KGeAsCl2 (P-6m2)

KGeAsCl2 was modelled from KTiAsCl2 (P-6m2; itself a randomly generated crystal) by replacing Ti by Ge.

Method
We optimised the atoms and lattice with plane-wave PBE in VASP, keeping the symmetry. For comparison we relaxed it with the machine-learned potential PET-OMat-S.

Computing times, on virtual CPUs of a shared server
Method | k-points | One run
PBE (VASP) | 10×10×5 | 67 s on 1 CPU
r2SCAN (VASP) | 10×10×5 | 3 min on 1 CPU
PET-OMat-S | n/a | under 1 s on 1 CPU
One run is the wall time to compute the 5-atom cell from scratch, at fixed geometry with those k-points, plus any analysis of its bands, orbitals and charges, which differs between methods.

A machine-learned potential finds that this structure, once disturbed, distorts and gains at least 150 meV per atom. The density of states is a broadened average over interpolated bands, and can be 20% or more from the value at the Fermi level itself.

Properties
Property | Method and value
Formation energy (eV/atom) | PBE gives −0.725, PET-OMat-S gives −0.844
Volume per atom (Å³) | PBE gives 30.29, PET-OMat-S gives 30.63
Bulk modulus (GPa) | PET-OMat-S gives 20
Density of states at E_F (states/eV per atom) | PBE gives 1.17

It has no band gap in PBE.

Stability
At 0 K, PET-OMat-S finds it unstable, with imaginary vibration at the zone centre (down to 176i cm⁻¹).

Structure
The crystal is hexagonal (P-6m2). Its primitive cell in fractional coordinates:
a, b, c = 4.447, 4.447, 8.843 Å; α, β, γ = 90°, 90°, 120°
Cl 0.3333 0.6667 0.7063
Cl 0.3333 0.6667 0.2937
K 0.6667 0.3333 0.5
Ge 0.3333 0.6667 0
As 0 0 0